Relaxed surfaces of Tl2Ge3SiAlBO12 (I-4)

Miller indices refer to the conventional cell with roughly a = 13.0 Å, c = 13.8 Å. A slab's termination, or an adsorbate's site, needn't be the most stable one. Unless it was free, the lattice is the bulk crystal's, which may come from another functional.

A (100) slab (8 Al, 8 B, 24 Ge, 96 O, 8 Si and 16 Tl atoms), relaxed in r2SCAN with the first 76 atoms held:
160
Lattice="13.0131 0 0 0 13.8487 0 0 0 27.8978" pbc="T T F"
Ge 1.852 0.701 11.468
O 8.532 5.421 11.519
O 8.152 8.203 11.51
Si 8.4 9.79 11.491
O 4.784 10.254 11.46
O 3.496 0.293 11.646
O 1.75 4.59 11.634
O 11.474 0.608 11.658
O 1.371 2.305 11.892
Ge 4.927 2.911 12.04
O 9.869 10.182 11.986
Tl 1.614 10.348 12.049
Ge 1.504 6.233 12.132
O 11.817 11.544 12.067
Tl 8.181 0.019 12.161
Ge 11.577 7.616 12.199
O 0.962 13.241 12.235
Tl 11.66 3.501 12.309
Ge 7.851 4.014 12.275
O 5.692 12.57 12.341
O 6.086 4.212 12.403
Tl 5.042 6.905 12.37
O 12.075 9.259 12.446
O 7.271 10.519 12.418
Al 8.662 6.871 12.489
Ge 12.241 13.147 12.547
B 2.014 3.457 12.588
O 12.811 6.415 12.565
Si 5.711 10.983 12.589
O 5.684 1.503 12.721
B 11.121 10.392 12.71
Al 4.713 0.054 12.851
O 3.442 3.287 12.862
O 10.24 7.133 13.18
O 2.485 6.716 13.468
O 7.457 6.631 13.707
O 8.673 3.637 13.76
O 1.29 3.667 13.839
O 5.216 10.591 14.058
O 10.846 10.562 14.138
O 12.063 13.555 14.191
O 4.022 13.64 14.429
O 9.279 0.209 14.717
Al 1.793 6.978 15.047
O 3.064 10.211 15.035
B 8.399 3.468 15.188
O 0.823 8.427 15.177
Si 0.796 4.059 15.309
B 4.492 10.381 15.31
O 6.709 13.34 15.332
Ge 7.279 6.223 15.35
Al 10.858 13.795 15.409
O 7.445 2.334 15.452
O 12.248 3.595 15.48
O 0.421 11.136 15.495
Tl 1.465 13.83 15.528
O 0.815 5.646 15.557
Tl 7.86 10.426 15.588
Ge 11.669 10.938 15.623
Ge 7.943 0.692 15.699
O 5.544 6.316 15.663
Tl 11.339 6.944 15.737
Tl 4.893 3.423 15.849
O 7.703 4.62 15.831
Ge 5.003 13.157 15.766
O 9.65 3.257 15.912
Ge 1.58 9.835 15.858
O 5.136 9.229 16.006
O 8.045 7.532 16.24
O 3.011 7.218 16.252
O 4.757 11.514 16.264
O 11.368 1.279 16.388
Si 11.12 2.865 16.406
O 1.722 3.329 16.438
Ge 4.655 7.626 16.43
O 10.988 12.346 16.379
Tl 3.854 0.903 7.014
Tl 10.086 9.25 6.978
O 1.598 0.011 7.082
O 7.816 9.547 7.578
O 3.76 3.34 7.836
O 9.933 6.969 8.006
O 2.548 7.222 8.107
O 7.575 12.203 8.222
O 12.797 6.782 8.496
O 7.377 1.325 8.626
Si 7.342 10.631 8.634
Ge 0.924 13.425 8.555
O 9.316 3.499 8.682
Al 8.168 13.675 8.745
O 6.59 4.031 8.774
Tl 7.547 7.112 8.766
O 12.175 13.596 8.811
Tl 1.443 3.417 8.91
Ge 1.141 7.712 8.967
O 5.734 10.506 8.982
Ge 4.823 3.886 9.05
Ge 11.134 6.446 9.077
O 0.913 9.444 9.061
B 1.791 10.54 9.129
O 1.211 11.757 9.11
B 10.565 3.533 9.229
Ge 7.787 2.88 9.303
O 11.266 4.699 9.434
O 3.127 10.378 9.389
Al 3.596 6.911 9.458
O 11.26 2.4 9.636
O 9.598 13.843 9.635
O 1.504 0.743 9.753
O 4.384 5.438 9.75
O 4.614 8.239 9.846
Ge 11.174 0.65 9.893
Si 4.591 9.85 9.89
O 8.18 10.415 10.018
O 4.733 2.68 10.332
O 11.078 7.388 10.544
O 1.965 7.157 10.604
O 8.06 2.705 11.057
O 11.46 9.63 16.841
O 4.542 0.232 17.294
O 8.442 0.464 17.354
O 1.773 9.604 17.566
O 11.34 3.49 17.88
Si 1.916 2.926 18.008
Ge 8.346 7.574 18.005
O 1.893 1.315 18.052
O 5.003 7.667 18.145
O 2.123 12.363 18.148
O 9.922 6.918 18.263
O 8.26 9.324 18.262
Al 2.911 13.836 18.44
O 3.38 3.454 18.509
O 8.254 11.623 18.464
Ge 11.733 9.804 18.594
B 8.955 10.457 18.669
O 5.593 2.52 18.837
B 4.716 3.616 18.769
O 5.296 4.832 18.788
Ge 1.684 10.811 18.848
Ge 8.386 13.37 18.821
Ge 5.365 0.787 18.931
O 0.773 3.582 18.916
Tl 5.064 10.341 18.988
Tl 11.973 0.188 19.131
O 7.345 6.672 19.087
O 12.93 10.956 19.124
Al 11.352 6.751 19.153
O 10.204 10.423 19.216
Si 12.177 3.707 19.264
Ge 5.582 6.501 19.342
O 12.142 8.25 19.271
O 6.723 13.706 19.402
O 11.945 5.278 19.676
O 3.959 0.297 19.791
O 9.586 0.045 19.892
O 2.746 10.264 20.062
O 11.703 2.622 20.32
O 4.909 6.935 20.816
Tl 9.434 2.326 20.919
Tl 2.653 7.827 20.883
